Relaxed structures: bilayer MgAl2Se4

The layers stand free in vacuum.

One layer alone (2 Al, 1 Mg and 4 Se atoms), relaxed in r2SCAN+rVV10:
7
Lattice="3.8732 0 0 -1.9366 3.3543 0 0 0 37.8" pbc="T T F"
Se 1.937 1.118 20.576
Al 0 0 21.633
Se 0 0 23.918
Mg 1.937 1.118 25.355
Se 0 2.236 26.791
Al 0 2.236 29.077
Se 1.937 1.118 30.132
